Relaxed structures: Pm-3n Mo3Ge(100) on Pm-3n Mo3Si(100)

1 cell of Mo3Ge(100) on 1 of Mo3Si(100), with [010] along [010]; the film is strained by −1.0% and −1.0% in the plane and +0.7% along its normal. The learned potential PET-MAD placed the film on the substrate, for up to three pairs of terminations. DFT then relaxed up to 6 Å on each side of the interface, with the rest of the substrate held and the rest of the film rigid, and the same atoms of each slab alone.

The interface (5 Ge, 30 Mo and 5 Si atoms), relaxed in r2SCAN+rVV10:
40
Lattice="4.8845 0 0 0 4.8845 0 0 0 38.4" pbc="T T F"
Mo 4.884 2.435 7.651
Si 0.001 0 8.664
Mo 2.445 1.223 8.831
Mo 2.444 3.66 8.827
Mo 0.002 2.442 9.968
Mo 1.216 0 11.201
Si 2.444 2.445 11.204
Mo 3.668 4.884 11.2
Mo 0.001 2.44 12.437
Si 0 0 13.634
Mo 2.442 1.221 13.634
Mo 2.442 3.663 13.634
Mo 0 2.442 14.849
Mo 3.663 0 16.066
Si 2.442 2.442 16.065
Mo 1.221 4.884 16.066
Mo 4.884 2.442 17.302
Mo 2.441 1.217 18.495
Mo 2.442 3.666 18.495
Si 4.884 4.884 18.509
Mo 4.884 2.441 19.723
Mo 1.217 4.883 20.944
Mo 3.666 4.884 20.945
Ge 2.441 2.441 20.965
Mo 4.883 2.441 22.212
Mo 2.44 1.22 23.427
Mo 2.441 3.662 23.427
Ge 4.883 4.883 23.434
Mo 4.883 2.441 24.669
Mo 3.662 0 25.907
Ge 2.441 2.441 25.906
Mo 1.221 4.883 25.906
Mo 4.883 2.443 27.188
Ge 4.883 0.001 28.28
Mo 2.44 1.224 28.34
Mo 2.44 3.655 28.339
Mo 0 2.444 29.762
Mo 1.219 0.002 30.579
Mo 3.657 0.004 30.581
Ge 2.441 2.445 30.794

The strained slab of Pm-3n Mo3Ge(100) alone (5 Ge and 15 Mo atoms), relaxed in r2SCAN+rVV10:
20
Lattice="4.8845 0 0 0 4.8845 0 0 0 24" pbc="T T F"
Mo 4.881 2.438 6.54
Ge 2.439 2.44 7.429
Mo 1.226 4.882 7.658
Mo 3.651 4.882 7.658
Mo 4.881 2.439 8.859
Mo 2.439 1.221 10.058
Mo 2.439 3.654 10.059
Ge 4.881 4.881 10.092
Mo 4.881 2.439 11.366
Ge 2.438 2.438 12.559
Mo 1.218 4.88 12.559
Mo 3.659 4.882 12.56
Mo 4.88 2.441 13.841
Ge 4.88 4.883 14.933
Mo 2.437 1.221 14.993
Mo 2.438 3.653 14.992
Mo 4.882 2.442 16.415
Mo 1.216 0 17.232
Mo 3.654 0.002 17.234
Ge 2.438 2.442 17.447

The interface (5 Ge, 30 Mo and 5 Si atoms), relaxed in r2SCAN+rVV10:
40
Lattice="4.8845 0 0 0 4.8845 0 0 0 38.4" pbc="T T F"
Si 2.441 2.441 7.695
Mo 3.618 0 7.814
Mo 1.268 4.878 7.811
Mo 0 2.441 8.631
Si 0.002 0.002 10.058
Mo 2.443 1.226 10.069
Mo 2.443 3.661 10.069
Mo 0 2.442 11.199
Mo 1.221 0 12.449
Mo 3.663 0 12.449
Si 2.442 2.442 12.449
Mo 0 2.442 13.664
Si 0 0 14.875
Mo 2.442 1.223 14.884
Mo 2.442 3.662 14.884
Mo 0 2.442 16.093
Mo 1.224 0 17.304
Mo 3.661 0 17.304
Si 2.442 2.442 17.32
Mo 0 2.442 18.546
Ge 0 0 19.778
Mo 2.442 1.225 19.755
Mo 2.442 3.659 19.755
Mo 0 2.442 21.002
Ge 2.442 2.442 22.248
Mo 1.222 4.884 22.25
Mo 3.662 4.884 22.25
Mo 4.883 2.442 23.491
Ge 4.883 0 24.726
Mo 2.441 1.22 24.725
Mo 2.44 3.662 24.725
Mo 4.883 2.441 25.94
Ge 2.442 2.442 27.144
Mo 3.683 0 27.225
Mo 1.198 4.883 27.22
Mo 0.001 2.442 28.425
Mo 2.452 1.204 29.537
Mo 2.452 3.67 29.532
Ge 0.009 4.877 30.022
Mo 4.795 2.426 30.753

The strained slab of Pm-3n Mo3Ge(100) alone (5 Ge and 15 Mo atoms), relaxed in r2SCAN+rVV10:
20
Lattice="4.8845 0 0 0 4.8845 0 0 0 24" pbc="T T F"
Ge 4.875 4.882 6.417
Mo 2.433 1.211 6.683
Mo 2.433 3.669 6.682
Mo 4.876 2.44 7.543
Ge 2.434 2.44 9.011
Mo 1.203 4.882 8.965
Mo 3.666 4.882 8.967
Mo 4.875 2.44 10.122
Mo 2.435 1.218 11.429
Mo 2.434 3.661 11.429
Ge 4.877 4.883 11.43
Mo 4.877 2.439 12.645
Ge 2.436 2.44 13.849
Mo 1.192 4.881 13.925
Mo 3.677 4.883 13.929
Mo 4.88 2.441 15.13
Mo 2.446 1.202 16.242
Mo 2.446 3.668 16.237
Ge 0.003 4.876 16.726
Mo 4.789 2.424 17.458
